Relaxed surfaces of ZnPt2Ru3O12 (Cmm2)

Miller indices refer to the conventional cell with roughly a = 6.4 Å, b = 6.4 Å, c = 9.3 Å. A slab's termination, or an adsorbate's site, needn't be the most stable one. Unless it was free, the lattice is the bulk crystal's, which may come from another functional.

A (010) slab (36 O, 6 Pt, 9 Ru and 3 Zn atoms, net moment 4.9 μB), relaxed in r2SCAN:
54
Lattice="6.3916 0 0 0 9.3392 0 0 0 23.3548" pbc="T T F"
O 0 0.025 7.186
O 0 3.087 7.222
O 0 6.178 7.228
Ru 0 1.532 8.295
O 1.974 1.601 8.289
O 4.418 1.601 8.289
O 1.986 7.727 8.317
O 4.406 7.727 8.317
O 2 4.645 8.436
O 4.391 4.645 8.436
Pt 0 7.752 8.411
Pt 0 4.64 8.454
Zn 3.196 9.335 8.487
Ru 3.196 3.055 8.562
Ru 3.196 6.252 8.568
O 0 0.049 9.598
O 0 3.019 9.701
O 0 6.213 9.715
O 3.196 3.053 10.421
O 3.196 6.172 10.425
O 3.196 9.303 10.463
Zn 0 0.005 11.677
Ru 3.196 1.452 11.677
O 1.311 1.633 11.677
O 5.08 1.633 11.677
Ru 0 3.05 11.677
O 1.199 4.628 11.677
Pt 3.196 4.606 11.677
O 5.193 4.628 11.677
Ru 0 6.247 11.677
O 1.221 7.735 11.677
O 5.171 7.735 11.677
Pt 3.196 7.752 11.677
O 3.196 3.053 12.933
O 3.196 6.172 12.93
O 3.196 9.303 12.892
O 0 6.213 13.64
O 0 3.019 13.654
O 0 0.049 13.756
Ru 3.196 3.055 14.793
Ru 3.196 6.252 14.787
Pt 0 4.64 14.901
O 2 4.645 14.919
O 4.391 4.645 14.919
Pt 0 7.752 14.944
Zn 3.196 9.335 14.868
O 1.986 7.727 15.038
O 4.406 7.727 15.038
Ru 0 1.532 15.06
O 1.974 1.601 15.066
O 4.418 1.601 15.066
O 0 3.087 16.132
O 0 6.178 16.127
O 0 0.025 16.169

A (010) slab with H2O added as an adsorbate (2 H, 37 O, 6 Pt, 9 Ru and 3 Zn atoms, net moment 4.9 μB), relaxed in r2SCAN with the first 33 atoms held:
57
Lattice="6.3916 0 0 0 9.3392 0 0 0 23.3548" pbc="T T F"
O 0 0.025 5.936
O 0 3.087 5.972
O 0 6.178 5.978
Ru 0 1.532 7.045
O 1.974 1.601 7.039
O 4.418 1.601 7.039
O 1.986 7.727 7.067
O 4.406 7.727 7.067
Pt 0 4.64 7.204
O 2 4.645 7.186
O 4.391 4.645 7.186
Pt 0 7.752 7.161
Zn 3.196 9.335 7.237
Ru 3.196 3.055 7.312
Ru 3.196 6.252 7.318
O 0 0.049 8.348
O 0 3.019 8.451
O 0 6.213 8.465
O 3.196 3.053 9.171
O 3.196 6.172 9.175
O 3.196 9.303 9.213
Zn 0 0.005 10.427
Ru 3.196 1.452 10.427
O 1.311 1.633 10.427
O 5.08 1.633 10.427
Ru 0 3.05 10.427
O 1.199 4.628 10.427
Pt 3.196 4.606 10.427
O 5.193 4.628 10.427
Ru 0 6.247 10.427
O 1.221 7.735 10.427
O 5.171 7.735 10.427
Pt 3.196 7.752 10.427
O 3.179 9.309 11.63
O 3.183 3.045 11.676
O 3.144 6.179 11.685
O 0.052 3.002 12.392
O 0.051 6.198 12.38
O 0.089 0.053 12.48
Ru 3.222 3.035 13.537
Pt 0.031 4.614 13.634
O 4.437 4.601 13.568
Ru 3.258 6.214 13.603
O 4.453 7.746 13.605
Zn 3.195 9.314 13.592
O 2.038 4.624 13.715
Pt 0.039 7.746 13.668
Ru 0.021 1.513 13.791
O 1.998 1.594 13.849
O 4.445 1.576 13.775
O 2.03 7.698 13.861
O 6.39 0.003 14.901
O 6.385 3.071 14.867
O 6.3 6.16 14.898
H 4.814 6.148 15.515
O 3.795 6.111 15.65
H 3.531 6.912 16.118

A (010) slab with NH3 added as an adsorbate (3 H, 1 N, 36 O, 6 Pt, 9 Ru and 3 Zn atoms, net moment 5 μB), relaxed in r2SCAN with the first 33 atoms held:
58
Lattice="6.3916 0 0 0 9.3392 0 0 0 23.3548" pbc="T T F"
O 0 0.025 5.936
O 0 3.087 5.972
O 0 6.178 5.978
Ru 0 1.532 7.045
O 1.974 1.601 7.039
O 4.418 1.601 7.039
O 1.986 7.727 7.067
O 4.406 7.727 7.067
Pt 0 4.64 7.204
O 2 4.645 7.186
O 4.391 4.645 7.186
Pt 0 7.752 7.161
Zn 3.196 9.335 7.237
Ru 3.196 3.055 7.312
Ru 3.196 6.252 7.318
O 0 0.049 8.348
O 0 3.019 8.451
O 0 6.213 8.465
O 3.196 3.053 9.171
O 3.196 6.172 9.175
O 3.196 9.303 9.213
Zn 0 0.005 10.427
Ru 3.196 1.452 10.427
O 1.311 1.633 10.427
O 5.08 1.633 10.427
Ru 0 3.05 10.427
O 1.199 4.628 10.427
Pt 3.196 4.606 10.427
O 5.193 4.628 10.427
Ru 0 6.247 10.427
O 1.221 7.735 10.427
O 5.171 7.735 10.427
Pt 3.196 7.752 10.427
O 3.191 9.308 11.63
O 3.19 3.048 11.675
O 3.177 6.176 11.679
O 0.016 3.001 12.4
O 0.016 6.198 12.383
O 0.027 0.051 12.491
Ru 3.204 3.028 13.532
Pt 0.01 4.618 13.644
O 4.408 4.609 13.64
Ru 3.214 6.217 13.622
Zn 3.195 9.316 13.585
O 2.01 4.617 13.692
Pt 0.013 7.742 13.678
O 4.424 7.731 13.703
Ru 0.007 1.514 13.799
O 1.981 1.582 13.835
O 4.427 1.576 13.81
O 1.995 7.717 13.783
O 0 0.003 14.916
O 6.389 3.074 14.888
O 6.364 6.161 14.895
N 3.427 6.196 15.73
H 4.44 6.155 15.878
H 3.046 7.05 16.121
H 2.963 5.405 16.162
